Relaxed surfaces of BaTiP2 (R-3m)

Miller indices refer to the conventional cell with roughly a = 3.8 Å, c = 21.3 Å. A slab's termination, or an adsorbate's site, needn't be the most stable one. Unless it was free, the lattice is the bulk crystal's, which may come from another functional.

A (10-14) slab (6 Ba, 12 P and 6 Ti atoms), relaxed in r2SCAN:
24
Lattice="3.8567 0 0 0 8.36 0 0 0 30.4314" pbc="T T F"
Ba 1.928 2.956 7.85
P 0 5.612 7.98
P 0 0.522 8.372
Ti 1.928 7.186 8.502
Ti 0 0.667 10.936
P 1.928 7.281 10.864
Ba 0 4.733 10.991
P 1.928 2.321 11.108
P 0 0.719 13.512
Ti 1.928 2.395 13.766
Ba 1.928 6.562 13.856
P 0 4.094 14.075
P 1.928 2.487 16.356
Ba 0 0.019 16.576
Ti 0 4.185 16.665
P 1.928 5.862 16.919
P 0 4.26 19.323
Ba 1.928 1.848 19.44
Ti 1.928 5.914 19.495
P 0 7.66 19.567
Ti 0 7.755 21.929
P 1.928 6.058 22.059
P 1.928 0.969 22.452
Ba 0 3.625 22.582

A (01-12) slab (10 Ba, 20 P and 10 Ti atoms), relaxed in r2SCAN:
40
Lattice="7.7134 0 0 3.8567 7.4172 0 0 0 31.449" pbc="T T F"
P 7.707 6.615 8.048
P 3.85 5.306 8.601
Ba 7.707 1.116 8.892
Ba 3.85 2.029 9.147
Ti 6.113 5.734 9.598
Ti 9.301 5.734 9.598
P 7.707 4.082 10.318
P 3.85 4.801 10.779
P 1.992 0.22 11.069
P 5.708 0.22 11.069
Ba 1.9 2.982 12.495
Ba 5.8 2.982 12.495
Ti 3.85 6.762 12.644
Ti 7.707 6.896 12.792
P 5.794 5.81 13.978
P 9.619 5.81 13.978
P 3.85 1.286 14.3
P 7.707 1.255 14.263
Ti 1.86 0.309 15.715
Ti 5.84 0.309 15.715
Ba 3.85 4.033 15.702
Ba 7.707 4.003 15.728
P 7.707 6.75 17.131
P 3.85 6.781 17.167
P 1.938 2.226 17.452
P 5.763 2.226 17.452
Ti 3.85 1.14 18.639
Ti 7.707 1.274 18.787
Ba 5.757 5.054 18.936
Ba 9.657 5.054 18.936
P 1.992 0.399 20.362
P 5.708 0.399 20.362
P 7.707 3.235 20.651
P 3.85 3.954 21.113
Ti 2.256 2.302 21.832
Ti 5.444 2.302 21.832
Ba 7.707 6.007 22.284
Ba 3.85 6.92 22.539
P 7.707 2.73 22.829
P 3.85 1.421 23.382

A (11-23) slab (14 Ba, 28 P and 14 Ti atoms), relaxed in r2SCAN:
56
Lattice="6.68 0 0 -2.2267 14.6663 0 0 0 28.8234" pbc="T T F"
Ba 0.213 1.419 7.47
P 3.469 1.957 7.612
P 4.372 12.745 8.39
P 1.253 9.839 8.602
Ba 1.269 13.652 8.746
P -0.148 4.336 9.129
Ba 2.128 6.836 9.129
Ti 3.337 10.752 9.244
Ti 4.448 3.129 9.356
P 4.592 9.045 10.349
P 5.495 1.431 10.584
Ti 0.285 10.015 10.814
Ti 0.821 2.938 11.006
P 3.076 4.18 11.03
P 2.242 11.526 11.208
Ba 5.496 6.296 11.436
Ba 4.608 13.553 11.375
P 1.236 8.301 12.124
P 2.154 1.163 12.19
Ti 3.472 9.685 12.588
Ti 4.322 2.347 12.679
P -1.011 10.94 12.891
P -0.11 3.719 13.018
Ba 1.132 13.176 13.384
Ba 2.226 5.82 13.556
P 5.589 0.617 14.003
P 4.477 7.944 14.067
Ti 1.113 1.892 14.412
Ti 0 9.225 14.412
P 3.318 3.167 14.82
P 2.203 10.506 14.757
Ba 4.454 12.629 15.267
Ba 5.548 5.274 15.44
P 2.337 0.064 15.805
P 1.011 7.51 15.933
Ti 4.585 1.437 16.144
Ti 3.208 8.765 16.235
P 0.073 2.621 16.634
P -1.236 10.149 16.7
Ba 2.072 4.897 17.449
Ba 1.184 12.153 17.387
P 4.438 6.924 17.616
Ti 1.405 0.846 17.817
P 3.604 14.27 17.794
Ti -0.285 8.435 18.01
P 3.412 2.353 18.239
P 2.088 9.405 18.474
Ti 4.459 0.655 19.467
Ti 3.343 7.698 19.579
Ba 4.552 11.613 19.695
P 0.148 14.114 19.694
Ba 5.411 4.798 20.077
P -1.253 8.611 20.221
P 2.308 5.705 20.434
P 5.437 1.827 21.211
Ba 2.014 2.365 21.353

A (10-11) slab (10 Ba, 20 P and 10 Ti atoms), relaxed in r2SCAN:
40
Lattice="7.4172 0 0 2.0054 7.4481 0 0 0 32.297" pbc="T T F"
Ba 2.769 6.85 7.707
P 2.9 1.171 8.697
P 4.732 4.712 8.817
Ti 4.623 2.443 9.871
Ti 5.8 6.709 9.943
P 5.911 0.387 10.142
P 6.472 4.277 10.149
Ba 0.942 1.872 11.059
Ba 2.029 5.352 11.102
P 3.816 2.917 12.054
P 4.763 6.751 12.07
Ti 5.709 4.473 12.995
Ti 4.722 0.717 13.063
P 6.654 2.215 13.733
P 7.673 5.911 13.709
Ba 1.983 3.456 14.513
Ba 2.963 7.195 14.519
P 3.784 0.974 15.274
P 4.794 4.705 15.253
Ti 5.714 2.456 16.148
Ti 6.717 6.18 16.148
P 6.634 0.207 17.044
P 7.644 3.937 17.023
Ba 2.028 1.455 17.784
Ba 3.053 5.164 17.778
P 4.774 2.696 18.564
P 5.761 6.448 18.588
Ti 6.706 4.194 19.234
Ti 5.719 0.438 19.302
P 7.612 1.994 20.243
P 8.67 5.608 20.226
Ba 3.068 3.04 21.238
Ba 3.988 7.007 21.195
P 4.956 0.634 22.148
P 5.517 4.524 22.155
Ti 6.804 2.468 22.426
Ti 7.634 5.651 22.354
P 6.696 0.199 23.48
P 1.111 3.74 23.6
Ba 3.247 5.509 24.59
